Relaxed point defects in Os3Ge7 (Im-3m)

Each is one defect in a periodic cell, named by the atoms that it adds and removes. Nearby atoms may have rearranged, and its site needn't be the most stable one. Unless it was free, the lattice is the bulk crystal's, which may come from another functional.

One Os vacancy (Ge56Os23), relaxed in r2SCAN:
79
Lattice="-8.7278 -8.7278 0 -8.7278 0 8.7278 17.4556 17.4556 -17.4556" pbc="T T T"
Os 13.112 13.126 -16.067
Ge 16.025 16.058 -16.058
Ge 9.992 10.43 -15.753
Ge 11.682 14.515 -14.515
Ge 6.569 8.728 -13.13
Os 10.151 13.092 -13.092
Os 13.112 16.067 -13.126
Ge 8.73 10.912 -13.048
Ge 3.059 5.733 -11.723
Os 8.691 8.728 -11.693
Ge 4.536 8.728 -11.05
Ge 8.73 13.048 -10.912
Ge 9.992 15.753 -10.43
Ge 7.239 7.307 -10.149
Ge 7.239 10.149 -10.149
Ge 10.091 10.124 -10.124
Ge 2.187 4.317 -8.728
Os 0.036 5.76 -8.728
Ge 4.536 6.405 -8.728
Os 5.362 8.728 -8.728
Ge 4.536 11.05 -8.728
Os 8.691 11.693 -8.728
Ge 6.569 13.13 -8.728
Ge 1.363 1.396 -7.332
Ge 7.239 7.307 -7.307
Ge 7.239 10.149 -7.307
Ge 1.264 7.025 -7.025
Ge 0.002 4.32 -6.544
Ge 4.536 8.728 -6.405
Os -0.037 0 -5.762
Ge -2.937 2.962 -5.766
Ge -2.916 5.775 -5.775
Os 0.036 8.728 -5.76
Ge 3.059 5.733 -5.733
Ge 3.059 11.723 -5.733
Ge 0.002 2.184 -4.408
Os -1.358 4.364 -4.364
Os 1.423 4.364 -4.364
Os -4.344 -1.389 -4.329
Ge -2.158 0 -4.326
Os -4.344 1.389 -4.329
Ge 0.002 6.544 -4.32
Ge 2.187 8.728 -4.317
Ge -2.916 2.953 -2.953
Ge -2.937 5.766 -2.962
Ge -5.773 -2.94 -2.94
Ge -5.773 2.94 -2.94
Ge -4.386 0 -2.154
Ge 0.002 4.408 -2.184
Ge 1.264 1.702 -1.702
Os -4.344 -4.329 -1.389
Ge -1.431 -1.398 -1.398
Ge -1.431 1.398 -1.398
Os -4.344 4.329 -1.389
Ge 1.363 7.332 -1.396
Os -8.692 -5.76 0
Ge -6.54 -4.317 0
Ge -4.386 -2.154 0
Os -5.788 0 0
Os -2.991 0 0
Ge -4.386 2.154 0
Ge -2.158 4.326 0
Os -0.037 5.762 0
Ge -7.364 -1.396 1.396
Ge -1.431 1.398 1.398
Os -4.344 4.329 1.389
Ge -8.725 -4.32 2.184
Ge -4.386 0 2.154
Ge -5.773 2.94 2.94
Ge -11.644 -5.775 2.953
Ge -11.665 -2.962 2.962
Ge -8.725 -2.184 4.32
Ge -6.54 0 4.317
Os -4.344 1.389 4.329
Os -10.086 -4.364 4.364
Ge -14.396 -5.733 5.733
Ge -11.665 -5.766 5.766
Ge -11.644 -2.953 5.775
Os -8.692 0 5.76

One Ge vacancy (Ge55Os24), relaxed in r2SCAN:
79
Lattice="-8.7278 -8.7278 0 -8.7278 0 8.7278 17.4556 17.4556 -17.4556" pbc="T T T"
Ge 10.09 10.104 -15.965
Ge 16.01 16.03 -16.039
Ge 11.727 14.428 -14.486
Os 8.602 8.728 -14.428
Ge 6.436 8.728 -13.092
Ge 8.78 10.893 -13.092
Os 10.15 13.077 -13.092
Os 13.063 16.046 -13.092
Os 8.602 8.728 -11.756
Ge 3 5.7 -11.698
Ge 4.335 8.728 -10.926
Ge 8.743 13.088 -10.916
Ge 10.09 10.104 -10.218
Ge 1.364 7.334 -10.064
Ge 7.282 7.302 -10.144
Ge 7.282 10.153 -10.144
Os 5.719 8.728 -8.756
Os 8.73 11.701 -8.763
Ge 2.182 4.364 -8.728
Os 0.002 5.755 -8.693
Ge 4.348 6.552 -8.724
Os 2.942 8.728 -8.713
Ge 4.348 10.903 -8.724
Ge 6.546 13.092 -8.728
Ge 1.364 1.394 -7.392
Ge 7.31 7.333 -7.351
Ge 7.31 10.123 -7.351
Os 4.362 4.399 -7.337
Os 4.362 13.057 -7.337
Ge 1.362 7.351 -7.237
Ge 0.015 4.367 -6.539
Ge 4.312 8.728 -6.529
Ge -2.918 2.947 -5.789
Ge 3 3.028 -5.758
Ge -2.946 5.74 -5.759
Ge 3.002 5.854 -5.741
Ge 3.002 11.601 -5.741
Os -4.238 -1.336 -4.364
Ge -2.072 0 -4.364
Os -4.238 1.336 -4.364
Ge 0.029 2.166 -4.364
Os -1.355 4.336 -4.364
Os 1.422 4.379 -4.364
Ge 0.052 6.563 -4.364
Ge -5.728 -5.7 -2.97
Ge -5.726 -2.873 -2.987
Ge -5.726 2.873 -2.987
Ge -2.946 5.74 -2.969
Ge -2.918 2.947 -2.939
Ge -4.416 0 -2.199
Ge 0.015 4.367 -2.188
Ge 1.362 7.351 -1.491
Os -4.366 -4.329 -1.391
Ge -1.417 -1.395 -1.377
Ge -1.417 1.395 -1.377
Os -4.366 4.329 -1.391
Ge -7.363 -7.334 -1.336
Os -8.726 -5.755 0.035
Ge -6.546 -4.364 0
Ge -4.379 -2.175 -0.003
Os -5.786 0 -0.015
Os -3.009 0 0.028
Ge -4.379 2.175 -0.003
Ge -2.182 4.364 0
Os 0.002 5.755 -0.035
Ge -7.363 -1.394 1.336
Ge -1.446 1.425 1.417
Ge -8.712 -4.367 2.188
Ge -4.393 0 2.198
Ge -11.646 -2.947 2.939
Ge -11.674 -5.74 2.969
Os -8.699 0 2.954
Os -10.083 -4.336 4.364
Ge -8.699 -2.166 4.364
Ge -6.546 0 4.364
Os -4.393 1.41 4.364
Ge -11.674 -5.74 5.759
Ge -11.646 -2.947 5.789
Os -8.699 0 5.774
